Relaxed point defects in In2Si2O7 (C2/m)

Each is one defect in a periodic cell, named by the atoms that it adds and removes. Nearby atoms may have rearranged, and its site needn't be the most stable one. Unless it was free, the lattice is the bulk crystal's, which may come from another functional.

Si in place of one O atom (In16O55Si17, charge +5, atomic moments summing to 0.5 μB), loosely relaxed in r2SCAN:
88
Lattice="4.5535 0 9.1895 6.6506 8.6334 0.0044 -6.6506 8.6334 -0.0044" pbc="T T T"
In 0.082 11.307 0.021
In -0.017 6.061 0.084
In 3.304 10.285 0.087
O 1.282 15.925 0.845
O 4.858 5.782 0.916
O 1.351 7.3 1.022
O -1.905 11.662 0.98
O 4.577 11.717 0.979
O -1.947 5.799 1.104
O 1.38 10.039 1.093
O 0.471 13.03 1.223
O 3.777 8.593 1.28
O 0.457 4.209 1.37
O -3.066 8.789 1.407
Si -2.136 13.091 1.786
Si -2.293 4.406 1.909
Si 1.044 8.648 1.859
O 2.917 4.615 1.998
O -0.562 8.675 2.139
Si 0.806 16.216 2.342
O 2.82 13.186 2.361
O 6.081 8.357 2.476
Si -4.06 9.965 2.474
Si 1.492 4.262 2.61
Si 1.248 13.131 2.621
Si 4.474 8.536 2.734
Si -2.016 8.567 2.706
O 1.713 2.642 3.249
O -4.845 8.631 3.162
O 0.932 14.762 3.216
O -1.462 4.242 3.31
O 1.737 8.616 3.311
O -1.463 13.086 3.281
O -2.613 9.993 3.401
O 4.166 9.923 3.536
O 4.104 7.222 3.614
O -2.333 7.327 3.688
O 0.954 11.927 3.677
O 1.075 5.327 3.753
In 2.132 10.301 4.514
In -1.038 11.442 4.549
In -1.014 5.864 4.603
In 2.181 6.965 4.595
In 5.443 6.086 4.746
In 5.279 11.239 4.66
In 2.402 15.73 4.838
In 1.983 2.114 5.394
O 7.027 7.302 5.549
O 0.156 9.983 5.472
O 3.789 3.071 5.649
O 0.239 7.271 5.566
O 6.733 9.983 5.578
O 3.427 11.546 5.609
O 3.507 14.19 5.588
O 3.527 5.763 5.719
O 6.066 12.824 5.847
O 6.067 4.429 5.923
O 2.579 8.668 5.891
O 9.364 8.87 5.921
Si -0.04 8.651 6.425
Si 3.352 4.395 6.528
Si 6.573 8.587 6.482
Si 3.2 12.877 6.517
O 1.764 3.959 6.734
O 5 8.356 6.697
O -1.579 8.576 6.896
Si 3.487 8.594 7.23
O 1.715 12.762 7.162
Si 10.19 8.68 7.331
Si 6.852 12.859 7.272
Si 6.765 4.338 7.383
O 4.188 12.891 7.799
O 0.757 8.748 7.866
O 7.362 8.682 7.881
O 4.037 4.449 7.971
O 3.136 15.899 8.005
O 0.021 5.631 8.059
O 3.367 9.982 8.108
O 6.499 5.69 8.23
O 3.155 7.338 8.222
O -0.279 11.585 8.224
O 6.558 11.551 8.18
O 3.234 1.354 8.256
In 1.442 10.513 8.838
In 4.574 14.613 8.926
In 1.221 7.025 9.12
In 4.417 2.771 9.174
In 7.893 6.958 9.172

Si in place of one O atom (In16O55Si17, charge -1, atomic moments summing to 0.5 μB), loosely relaxed in r2SCAN:
88
Lattice="4.5535 0 9.1895 6.6506 8.6334 0.0044 -6.6506 8.6334 -0.0044" pbc="T T T"
In 0.016 11.296 0.026
O -2.02 5.669 0.972
O 4.702 5.681 0.982
O 1.379 7.329 1.003
O 1.341 9.986 1.025
O -1.898 11.651 1.02
O 4.502 11.668 0.957
O 1.359 15.741 1.067
O 0.399 4.502 1.334
O -2.768 8.526 1.28
O 3.876 8.625 1.279
O 0.492 12.958 1.288
Si 1.371 1.679 1.362
Si -2.323 4.354 1.881
Si 1.059 8.643 1.911
Si -2.273 12.982 1.868
Si 0.944 16.937 2.098
O 2.816 4.464 2.253
O -0.468 8.629 2.385
O 2.81 13.037 2.427
O 6.078 8.035 2.608
Si 1.263 4.407 2.688
Si -2.049 8.565 2.713
Si 1.234 12.965 2.725
Si 4.528 8.506 2.757
O -1.466 4.282 3.263
O 1.909 8.672 3.287
O -1.49 12.959 3.283
O 1.871 17.013 3.425
O 0.95 5.708 3.627
O -2.334 7.245 3.609
O 4.055 7.199 3.612
O -2.38 9.932 3.571
O 4.366 9.899 3.593
O 0.93 11.593 3.561
O 0.902 14.269 3.637
O 1.021 3.083 3.65
In 2.305 1.585 4.536
In 5.551 6.022 4.544
In -1.005 5.961 4.563
In 2.277 10.315 4.579
In -1.058 11.298 4.588
In 5.644 11.274 4.551
In 2.211 7 4.682
In 2.282 15.455 4.736
O 0.276 9.961 5.542
O 3.609 2.954 5.57
O 3.556 5.657 5.61
O 0.235 7.307 5.64
O 6.885 7.26 5.631
O 6.982 9.952 5.552
O 3.607 11.61 5.568
O 3.765 14.308 5.628
O 5.997 4.385 5.834
O 9.363 8.571 5.889
O 2.695 8.684 5.903
O 6.028 12.908 5.88
Si 3.288 4.298 6.443
Si 3.345 12.961 6.444
Si 6.63 8.632 6.461
Si -0.04 8.674 6.497
O 1.769 13.227 6.649
O 5.066 8.733 6.831
O 1.74 4.247 6.885
O -1.592 8.769 6.936
Si 6.896 4.388 7.19
Si 3.526 8.667 7.294
Si 10.138 8.671 7.298
Si 6.835 12.914 7.285
O 4.099 4.347 7.852
O 0.812 8.611 7.872
O 7.388 8.605 7.893
O 0.092 11.624 7.92
O 4.053 12.919 7.894
O 3.011 1.404 8.034
O -0.117 5.638 8.134
O 6.562 5.681 8.149
O 3.264 7.306 8.149
O 3.238 9.998 8.191
O 6.495 11.579 8.157
O 3.244 15.962 8.19
In 4.367 2.691 9.079
In 4.552 14.59 9.148
In 4.577 6.024 9.165
In 1.212 6.97 9.172
In 7.892 6.965 9.183
In 7.822 10.271 9.184
In 1.297 10.351 9.167

Si in place of one In atom (In15O56Si17, charge +1), loosely relaxed in r2SCAN:
88
Lattice="4.5535 0 9.1895 6.6506 8.6334 0.0044 -6.6506 8.6334 -0.0044" pbc="T T T"
In -3.334 7.018 0.007
In 3.306 10.34 0.083
O -1.728 2.934 0.89
O 1.304 16.089 0.922
O 0.901 1.525 0.963
O -1.978 5.631 0.979
O 4.642 5.685 0.982
O 1.329 7.284 0.975
O 1.313 9.982 1.021
O -2.005 11.624 0.976
O 0.435 4.092 1.154
O -2.938 8.719 1.275
O 3.762 8.667 1.319
O 0.435 12.991 1.299
Si -2.221 4.252 1.817
Si 0.903 0.114 1.851
Si 1.013 8.617 1.879
Si -2.306 12.974 1.86
O 2.846 12.689 2.108
O 2.768 4.295 2.223
O -0.558 8.599 2.251
O 6.084 8.472 2.436
Si 1.21 4.246 2.63
Si -2.11 8.666 2.685
Si 1.316 12.917 2.666
Si 4.519 8.595 2.76
O -4.827 8.762 3.208
O -1.492 4.297 3.262
O 1.821 8.592 3.289
O -1.52 12.98 3.289
O 0.892 5.633 3.445
O 0.915 2.959 3.575
O 4.203 7.235 3.624
O -2.423 7.309 3.57
O -2.371 10.002 3.579
O 4.252 9.968 3.605
O 0.961 11.604 3.578
O 1.075 14.273 3.555
In 2.275 1.707 4.593
In -1.088 5.976 4.586
In 5.639 5.977 4.6
In 2.275 6.884 4.593
In 2.275 10.258 4.593
In -1.026 11.296 4.561
In 5.577 11.296 4.625
In 2.275 15.708 4.593
O 3.636 2.957 5.61
O 0.348 7.234 5.563
O 6.973 7.31 5.615
O 0.298 9.967 5.581
O 6.921 10.002 5.606
O 3.59 11.604 5.607
O 3.476 14.274 5.63
O 3.656 5.631 5.74
O 6.043 4.297 5.922
O 2.728 8.592 5.897
O 6.07 12.98 5.896
O 9.376 8.761 5.978
Si 0.031 8.594 6.426
Si 6.659 8.667 6.501
Si 3.236 12.917 6.519
Si 3.34 4.244 6.555
O -1.535 8.473 6.749
O 5.108 8.601 6.933
O 1.782 4.292 6.961
O 1.706 12.689 7.076
Si 3.647 0.115 7.335
Si 3.537 8.617 7.306
Si 6.856 12.973 7.324
Si 6.773 4.252 7.367
O 0.788 8.667 7.866
O 7.487 8.719 7.91
O 4.116 12.991 7.886
O 4.114 4.092 8.031
O 3.648 1.526 8.223
O 6.53 5.631 8.204
O -0.089 5.684 8.204
O 3.221 7.284 8.211
O 3.236 9.981 8.165
O 6.555 11.623 8.209
O 6.282 2.934 8.293
O 3.248 16.09 8.264
In 1.242 10.341 9.102
Si 4.553 2.727 9.187
In 4.554 5.964 9.186
In 7.884 7.018 9.177
In 4.552 11.318 9.187
In 4.553 14.671 9.187

In in place of one O atom (In17O55Si16, charge +1), loosely relaxed in r2SCAN:
88
Lattice="4.5535 0 9.1895 6.6506 8.6334 0.0044 -6.6506 8.6334 -0.0044" pbc="T T T"
In 3.349 6.981 0.01
O -1.987 5.658 0.989
O 4.711 5.65 0.952
O 1.347 7.269 0.989
O 1.329 9.948 0.988
O 1.235 15.866 1.006
O -1.878 11.585 1.06
O 4.19 11.652 1.171
O 0.566 12.963 1.214
O 0.534 4.279 1.266
O -2.907 8.622 1.281
O 3.872 8.627 1.302
In -0.543 1.834 1.706
Si -2.423 4.419 1.95
Si 1.032 8.611 1.872
Si -2.219 12.964 1.861
O 2.893 4.322 2.316
O -0.512 8.606 2.337
Si 0.809 16.121 2.529
O 2.785 13.407 2.59
Si 1.33 4.329 2.672
O 5.956 8.002 2.723
Si -2.093 8.607 2.687
Si 1.209 13.081 2.68
Si 4.345 8.425 2.837
O -1.449 4.239 3.246
O 1.903 8.656 3.253
O -1.377 13.015 3.254
O 0.796 14.603 3.339
O 1.806 17.018 3.403
O 0.976 5.666 3.546
O -2.416 9.969 3.545
O 1.043 2.988 3.579
O 3.92 7.061 3.6
O -2.376 7.274 3.573
O 0.989 11.792 3.64
O 4.283 9.807 3.717
In -0.951 5.964 4.445
In 2.298 1.605 4.55
In -1.061 11.321 4.534
In 2.243 10.312 4.59
In 5.409 6.034 4.663
In 2.149 6.954 4.735
In 5.603 11.259 4.663
In 2.418 15.54 4.891
O 0.251 9.953 5.487
O 3.576 11.695 5.523
O 3.647 2.939 5.586
O 6.921 7.249 5.587
O 0.207 7.298 5.613
O 6.969 9.938 5.57
O 3.52 5.619 5.724
O 4.007 14.419 5.67
O 6.069 4.402 5.798
O 6.16 12.92 5.849
O 2.675 8.653 5.913
O 9.403 8.685 5.947
O 1.867 13.666 6.297
Si 3.411 13.072 6.368
Si 3.339 4.222 6.547
Si 6.629 8.602 6.455
Si -0.029 8.667 6.47
O 5.059 8.605 6.795
O -1.555 8.85 6.98
Si 0.463 13.208 7.018
O 1.82 4.169 7.082
Si 3.526 8.593 7.299
Si 6.879 12.908 7.297
Si 10.171 8.75 7.379
O 0.726 11.765 7.65
O 0.824 8.604 7.85
O 4.283 4.2 7.875
O 7.412 8.604 7.876
O 3.931 12.907 7.878
O -0.093 5.638 8.143
O 6.643 5.68 8.118
O 6.439 11.566 8.113
O 3.163 1.438 8.237
O 3.259 7.239 8.174
O 3.275 9.923 8.201
O 3.246 15.982 8.165
In 5.372 2.556 8.667
In 4.548 14.582 9.039
In 7.819 10.293 9.108
In 4.577 5.897 9.185
In 1.236 6.978 9.17
In 1.338 10.31 9.156
In 4.563 11.27 9.181

In in place of one O atom (In17O55Si16, charge +3), loosely relaxed in r2SCAN:
88
Lattice="4.5535 0 9.1895 6.6506 8.6334 0.0044 -6.6506 8.6334 -0.0044" pbc="T T T"
In 0.005 6.053 0.013
In 3.315 6.988 0.004
In 3.325 10.301 0.023
In 0.109 11.294 0.01
O 4.69 5.667 0.943
O -1.983 5.762 1.02
O 1.316 7.338 1.012
O -1.883 11.612 0.97
O 4.597 11.7 0.977
O 1.279 15.845 0.996
O 1.386 10.031 1.071
O 0.473 12.998 1.231
O 0.445 4.39 1.293
O 3.828 8.615 1.281
O -3.062 8.813 1.309
In 1.502 1.197 1.622
Si -2.232 12.972 1.845
Si -2.289 4.398 1.875
Si 0.979 8.673 1.88
O 2.848 4.259 2.225
O -0.615 8.735 2.179
O 2.821 13.135 2.361
O 6.077 8.179 2.525
Si 0.796 16 2.519
Si 1.254 13.01 2.625
Si 1.3 4.314 2.662
Si -2.139 8.704 2.699
Si 4.478 8.507 2.751
O -1.45 4.304 3.269
O 1.753 8.654 3.302
O -1.447 13.035 3.279
O 0.896 14.556 3.32
O 1.767 17.056 3.304
O 1.033 2.829 3.408
O 4.063 7.19 3.611
O -2.375 7.342 3.597
O 4.296 9.898 3.567
O -2.491 10.024 3.607
O 0.97 11.79 3.638
O 0.99 5.56 3.65
In 2.247 10.31 4.53
In -1.015 5.949 4.553
In 2.172 6.993 4.628
In 5.568 11.26 4.561
In -1.057 11.356 4.565
In 2.284 1.764 4.774
In 5.412 6.034 4.76
In 2.445 15.644 4.839
O 3.611 11.557 5.537
O 3.67 3.05 5.631
O 7.044 7.236 5.55
O 0.23 7.315 5.594
O 0.261 10.026 5.552
O 6.932 9.955 5.553
O 3.65 14.222 5.603
O 3.526 5.73 5.704
O 6.073 12.907 5.849
O 6.09 4.383 5.873
O 2.628 8.67 5.891
O 9.345 8.732 5.965
Si 6.667 8.59 6.432
Si -0.034 8.688 6.446
Si 3.291 4.357 6.534
Si 3.329 12.862 6.456
O 5.07 8.396 6.628
O 1.752 4.23 6.924
O -1.582 8.701 6.892
O 1.79 12.84 6.946
Si 3.576 8.593 7.198
Si 6.86 4.353 7.301
Si 6.835 12.93 7.287
Si 10.188 8.703 7.36
O 4.176 12.88 7.83
O 4.147 4.39 7.905
O 7.359 8.648 7.892
O 0.758 8.71 7.887
O -0.096 5.684 8.119
O 3.428 9.988 8.055
O 3.204 15.949 8.135
O 3.186 1.4 8.209
O 6.567 5.699 8.162
O 3.213 7.347 8.185
O -0.105 11.623 8.166
O 6.549 11.594 8.178
In 1.53 10.463 8.811
In 4.527 14.58 9.007
In 1.242 7.017 9.134
In 4.498 2.75 9.166

In in place of one O atom (In17O55Si16, charge +5), loosely relaxed in r2SCAN:
88
Lattice="4.5535 0 9.1895 6.6506 8.6334 0.0044 -6.6506 8.6334 -0.0044" pbc="T T T"
In 0.03 2.646 0.029
In 3.374 10.353 0.024
In 0.043 11.366 0.093
O 1.367 7.296 0.919
O 1.533 1.454 1.02
O -1.933 5.692 0.998
O 4.619 5.734 1.042
O 4.714 11.618 1.013
O 0.933 16.081 1.045
O 1.364 10 1.091
O -1.955 11.641 1.061
O 0.447 4.324 1.292
O 4.02 8.611 1.272
O 0.424 13.216 1.289
O -3.173 8.467 1.442
Si -4.878 8.685 1.732
Si 1.026 8.592 1.812
Si -2.253 4.33 1.867
Si -2.342 12.982 1.921
O 2.823 12.954 2.232
In 6.126 6.57 2.304
O -0.525 8.557 2.291
O 2.78 4.318 2.354
Si 1.207 4.331 2.721
Si 1.296 12.982 2.666
Si -2.074 8.592 2.776
Si 3.828 8.685 2.857
O 2.124 8.468 3.147
O -1.496 4.324 3.298
O 8.234 8.613 3.327
O -1.474 13.218 3.3
O -2.41 10.001 3.497
O 0.91 11.641 3.526
O 0.986 14.367 3.549
O 0.891 2.986 3.582
O 0.887 5.692 3.591
O 4.664 7.446 3.552
O 4.069 10.088 3.572
O -2.413 7.297 3.669
In -1.091 11.369 4.496
In 2.228 1.719 4.57
In -1.112 5.933 4.605
In 5.574 11.281 4.563
In 2.178 10.435 4.727
In 2.292 15.645 4.69
In 2.039 6.896 4.813
In 5.45 6.112 5.139
O 3.638 3.004 5.513
O 0.219 9.985 5.564
O 6.938 10.049 5.605
O 3.651 11.58 5.632
O 3.496 5.688 5.681
O 0.175 7.306 5.657
O 7.021 7.325 5.678
O 3.586 14.295 5.673
O 6.06 4.299 5.876
O 2.675 8.651 5.867
O 9.396 8.733 5.863
O 6.011 12.941 5.916
Si 3.3 4.246 6.501
Si -0.057 8.682 6.523
Si 6.667 8.721 6.488
Si 3.306 12.91 6.488
O 5.074 8.59 6.725
O 1.754 4.179 6.898
O 1.753 12.792 6.886
O -1.568 8.609 7.05
Si 6.852 4.277 7.294
Si 3.563 8.678 7.255
Si 10.141 8.724 7.298
Si 6.855 12.881 7.286
O 4.152 4.306 7.865
O 0.832 8.651 7.91
O 7.41 8.734 7.923
O 4.096 12.931 7.906
O 0.003 5.689 8.1
O 6.572 5.663 8.108
O 3.328 7.303 8.121
O -0.142 11.581 8.147
O 3.138 15.96 8.102
O 3.214 1.417 8.177
O 3.292 9.981 8.214
O 6.515 11.638 8.271
In 4.699 14.74 8.658
In 1.464 6.893 8.965
In 7.866 7.012 9.091
In 1.33 10.433 9.051
In 4.618 5.932 9.174

In in place of one O atom (In17O55Si16, charge -1), loosely relaxed in r2SCAN:
88
Lattice="4.5535 0 9.1895 6.6506 8.6334 0.0044 -6.6506 8.6334 -0.0044" pbc="T T T"
In 3.345 6.935 0.03
In 0.024 11.322 0.027
O -2.029 5.65 0.967
O 4.73 5.67 1.005
O 1.381 7.298 1.041
O 1.296 9.955 1.038
O 4.33 11.68 0.961
O -1.796 11.627 1.115
O 1.335 15.745 1.09
In 1.35 1.781 1.338
O 0.423 4.521 1.35
O -2.762 8.529 1.267
O 3.901 8.622 1.288
O 0.578 12.964 1.273
Si -2.366 4.365 1.907
Si 1.036 8.62 1.938
Si -2.235 12.974 1.888
O 2.847 4.439 2.244
Si 0.889 16.864 2.203
O -0.479 8.564 2.437
O 2.823 13.11 2.575
Si 1.299 4.411 2.678
O 6.032 7.926 2.743
Si -2.076 8.537 2.713
Si 4.485 8.474 2.794
Si 1.227 12.985 2.752
O -1.424 4.234 3.234
O 1.898 8.695 3.306
O -1.483 12.975 3.316
O 1.057 2.929 3.411
O 1.865 16.961 3.49
O -2.364 7.192 3.57
O 3.96 7.156 3.591
O -2.399 9.899 3.592
O 4.342 9.868 3.636
O 0.913 11.606 3.575
O 0.86 14.297 3.624
O 1.001 5.623 3.713
In -0.973 5.949 4.51
In 5.526 6.049 4.537
In 2.319 1.519 4.596
In 2.211 10.338 4.647
In 5.613 11.243 4.562
In -1.082 11.305 4.588
In 2.18 7.031 4.724
In 2.295 15.366 4.779
O 3.573 2.984 5.543
O 0.194 9.907 5.501
O 3.541 11.705 5.541
O 3.548 5.688 5.614
O 6.852 7.254 5.628
O 7.003 9.963 5.566
O 0.202 7.29 5.659
O 3.96 14.399 5.688
O 6.078 12.854 5.847
O 6.01 4.38 5.854
O 9.344 8.489 5.907
O 2.633 8.709 5.95
Si 3.282 4.329 6.432
Si 6.614 8.62 6.445
Si 3.36 13.072 6.412
O 1.827 13.699 6.381
Si -0.086 8.66 6.514
O 5.032 8.757 6.702
O 1.747 4.264 6.918
O -1.631 8.818 6.988
Si 0.434 13.102 7.064
Si 3.542 8.66 7.293
Si 10.096 8.658 7.315
Si 6.835 12.904 7.277
O 0.905 11.671 7.524
O 4.108 4.382 7.824
O 7.282 8.541 7.919
O 0.76 8.609 7.893
O 9.487 10.034 7.938
O 3.934 12.934 7.912
O -0.137 5.628 8.125
O 3.29 7.293 8.137
O 6.462 11.57 8.14
O 6.635 5.571 8.203
O 3.324 9.962 8.227
O 3.237 15.989 8.259
In 4.094 2.701 9.027
In 4.602 5.998 9.144
In 1.408 10.425 9.11
In 4.558 14.585 9.15
In 1.205 6.979 9.183
In 7.727 10.212 9.187

In in place of one O atom (In17O55Si16, charge -3), loosely relaxed in r2SCAN:
88
Lattice="4.5535 0 9.1895 6.6506 8.6334 0.0044 -6.6506 8.6334 -0.0044" pbc="T T T"
In 3.374 6.958 0.005
In 3.298 10.275 0.005
In -0.024 11.259 0.048
In -3.448 10.367 0.221
O 4.831 5.736 0.929
O 1.418 7.377 0.942
O 4.494 11.694 0.935
O -2.04 5.688 0.972
O 1.39 10.008 1.039
O -1.969 11.71 1.023
O 1.369 15.567 1.066
O -2.841 8.514 1.323
O 3.97 8.602 1.295
O 0.442 12.918 1.304
O 0.401 4.579 1.416
Si -2.258 13.082 1.832
In 1.035 1.811 1.906
Si -2.339 4.362 1.868
Si 1.074 8.65 1.895
O 2.838 4.851 2.03
Si 0.899 16.717 2.14
O -0.49 8.64 2.202
O 2.778 13.004 2.378
Si 1.366 4.748 2.707
Si -2.022 8.537 2.713
Si 1.217 12.927 2.724
O 6.05 7.706 2.763
Si 4.545 8.415 2.802
O -1.527 4.32 3.271
O 1.857 8.705 3.302
O -1.58 12.978 3.298
O 0.852 6.137 3.425
O 1.925 16.771 3.392
O 0.909 11.548 3.546
O 3.937 7.144 3.623
O -2.236 7.235 3.633
O -2.271 9.9 3.59
O 4.384 9.789 3.658
O 0.904 14.177 3.706
O 1.426 3.752 3.979
In 6.002 11.21 4.158
In 2.338 1.632 4.411
In 5.538 6.045 4.523
In -0.978 5.919 4.6
In 2.327 10.306 4.565
In -1.037 11.305 4.601
In 2.174 7.032 4.766
In 2.266 15.41 4.826
O 3.681 2.906 5.629
O 3.516 5.64 5.627
O 0.31 9.966 5.569
O 7.036 10 5.638
O 3.518 11.619 5.561
O 6.837 7.289 5.668
O 3.795 14.311 5.678
O 6.015 4.404 5.839
O 0.227 7.302 5.752
O 9.387 8.597 5.838
O 6.031 12.819 5.826
O 2.691 8.697 5.964
Si 3.284 4.264 6.444
Si 3.333 12.939 6.436
Si -0.037 8.711 6.546
Si 6.627 8.68 6.493
O 1.771 13.326 6.686
O 1.75 4.162 6.929
O -1.594 8.849 6.943
O 5.07 8.78 6.93
Si 6.899 4.405 7.204
Si 6.823 12.836 7.236
Si 10.128 8.7 7.26
Si 3.517 8.704 7.358
O 4.111 4.388 7.848
O 7.422 8.595 7.91
O 0.114 11.626 7.927
O 4.043 12.861 7.884
O 3.009 1.413 8.026
O 0.743 8.668 7.968
O -0.102 5.597 8.062
O 3.269 15.967 8.125
O 6.563 5.68 8.179
O 3.244 7.311 8.163
O 6.468 11.552 8.172
O 3.172 9.986 8.286
In 4.445 2.692 8.993
In 4.586 14.547 9.044
In 4.57 6.034 9.185
In 1.197 6.965 9.165

In in place of one O atom (In17O55Si16, charge +2, atomic moments summing to 0.7 μB), loosely relaxed in r2SCAN:
88
Lattice="4.5535 0 9.1895 6.6506 8.6334 0.0044 -6.6506 8.6334 -0.0044" pbc="T T T"
In 0.013 6.021 0
In 3.29 10.287 0.006
In 0.079 11.295 0.015
O 4.712 5.688 0.943
O -1.96 5.73 1.009
O 1.331 7.319 1.019
O -1.839 11.646 1.019
O 4.517 11.692 0.985
O 1.263 15.859 0.958
O 1.364 10.011 1.062
O 0.527 13.012 1.219
O 0.473 4.389 1.296
O -2.935 8.608 1.306
O 3.828 8.613 1.271
In 1.545 1.367 1.654
Si -2.297 4.393 1.883
Si 1.009 8.654 1.895
Si -2.213 13.004 1.859
O 2.873 4.342 2.267
O -0.551 8.693 2.299
O 2.838 13.201 2.428
O 6.048 8.159 2.546
Si 0.802 16.057 2.477
Si 1.263 13.047 2.635
Si 1.313 4.351 2.669
Si -2.106 8.634 2.71
Si 4.462 8.507 2.751
O -1.431 4.281 3.26
O -4.879 8.462 3.275
O 1.827 8.663 3.292
O -1.409 13.062 3.28
O 0.899 14.6 3.305
O 1.053 2.865 3.416
O 4.044 7.189 3.614
O -2.366 7.307 3.643
O 4.303 9.903 3.568
O -2.472 9.988 3.582
O 0.983 11.817 3.645
O 0.977 5.588 3.661
In 2.245 10.321 4.545
In -1.056 11.35 4.542
In -1.021 5.938 4.567
In 5.578 11.251 4.558
In 2.305 1.729 4.747
In 5.409 6.044 4.745
In 2.165 7.003 4.66
In 2.418 15.605 4.8
O 7.01 7.243 5.547
O 0.257 10.017 5.526
O 6.95 9.956 5.544
O 3.612 11.559 5.548
O 3.667 3.045 5.595
O 0.205 7.327 5.599
O 3.667 14.222 5.61
O 3.517 5.716 5.709
O 6.074 12.894 5.844
O 6.063 4.383 5.859
O 2.63 8.682 5.894
O 9.352 8.685 5.927
Si 6.655 8.598 6.429
Si 3.294 4.333 6.53
Si -0.041 8.701 6.46
Si 3.313 12.87 6.458
O 5.058 8.485 6.64
O 1.75 4.203 6.915
O -1.589 8.759 6.913
O 1.765 12.922 6.878
Si 3.555 8.615 7.219
Si 6.843 4.333 7.286
Si 10.166 8.708 7.337
Si 6.836 12.913 7.28
O 4.146 12.884 7.838
O 4.13 4.351 7.909
O 7.349 8.624 7.885
O 0.773 8.678 7.875
O 3.082 1.427 8.108
O -0.085 5.668 8.106
O 3.371 9.988 8.097
O -0.109 11.601 8.105
O 3.205 15.963 8.131
O 6.558 5.684 8.158
O 3.241 7.324 8.163
O 6.52 11.575 8.154
In 1.463 10.416 8.97
In 4.54 14.592 8.997
In 1.255 6.995 9.13
In 4.432 2.694 9.169
In 7.869 6.975 9.181

In in place of one O atom (In17O55Si16, charge +4, atomic moments summing to 0.8 μB), loosely relaxed in r2SCAN:
88
Lattice="4.5535 0 9.1895 6.6506 8.6334 0.0044 -6.6506 8.6334 -0.0044" pbc="T T T"
In 0.039 11.323 0.034
In 0.011 2.645 0.058
O 1.356 7.298 0.944
O 1.37 15.975 0.928
O 1.516 1.437 1.006
O -1.965 5.703 1.005
O 1.361 9.994 1.023
O 4.629 11.639 1.014
O -1.96 11.681 1.022
O 4.764 5.788 1.1
O 0.446 13.07 1.24
O 0.44 4.319 1.305
O 3.952 8.605 1.313
O -3.062 8.598 1.43
Si -4.748 8.689 1.689
Si 1.005 8.621 1.792
Si -2.307 4.354 1.885
Si -2.272 13.017 1.923
O 2.813 4.446 2.261
In 6.128 7.179 2.301
O -0.524 8.609 2.295
O 2.791 13.078 2.331
Si 1.26 4.355 2.704
Si 1.225 13.016 2.666
Si -2.053 8.621 2.798
Si 3.7 8.688 2.9
O 2.014 8.598 3.16
O -1.488 4.319 3.284
O -5.001 8.604 3.275
O -1.493 13.07 3.348
O 0.84 14.42 3.493
O 0.975 3.006 3.58
O 0.918 5.703 3.584
O -2.405 7.298 3.645
O -2.409 9.994 3.566
O 4.087 10.069 3.587
O 0.913 11.68 3.566
O 4.231 7.34 3.664
In 5.592 11.278 4.535
In 2.24 1.698 4.614
In -1.084 5.944 4.593
In -1.087 11.323 4.554
In 2.172 10.453 4.742
In 2.259 15.614 4.656
In 2.14 6.878 4.789
In 5.476 5.977 4.915
O 3.647 2.946 5.597
O 0.233 7.297 5.632
O 6.941 7.295 5.622
O 0.246 9.981 5.574
O 6.925 9.995 5.569
O 3.647 11.597 5.616
O 3.578 14.297 5.627
O 3.546 5.639 5.709
O 6.048 4.279 5.914
O 2.676 8.658 5.876
O 9.364 8.671 5.893
O 6.029 12.921 5.863
Si 3.311 4.229 6.533
Si -0.033 8.659 6.507
Si 6.641 8.673 6.478
Si 3.306 12.929 6.468
O 5.071 8.631 6.818
O 1.753 4.165 6.892
O 1.754 12.84 6.892
O -1.566 8.631 6.959
Si 6.851 4.296 7.315
Si 3.537 8.659 7.271
Si 10.165 8.673 7.308
Si 6.845 12.863 7.25
O 4.13 4.288 7.919
O 0.828 8.658 7.903
O 7.442 8.671 7.894
O 4.113 12.913 7.868
O -0.041 5.64 8.07
O 3.273 7.297 8.146
O 3.231 1.361 8.214
O 6.578 5.664 8.155
O 3.26 9.981 8.204
O -0.142 11.597 8.162
O 6.509 11.58 8.186
O 3.214 15.929 8.16
In 4.68 14.611 8.869
In 1.365 6.878 8.989
In 1.334 10.454 9.036
In 7.897 6.981 9.127
In 4.59 5.945 9.186
In 7.916 10.331 9.168
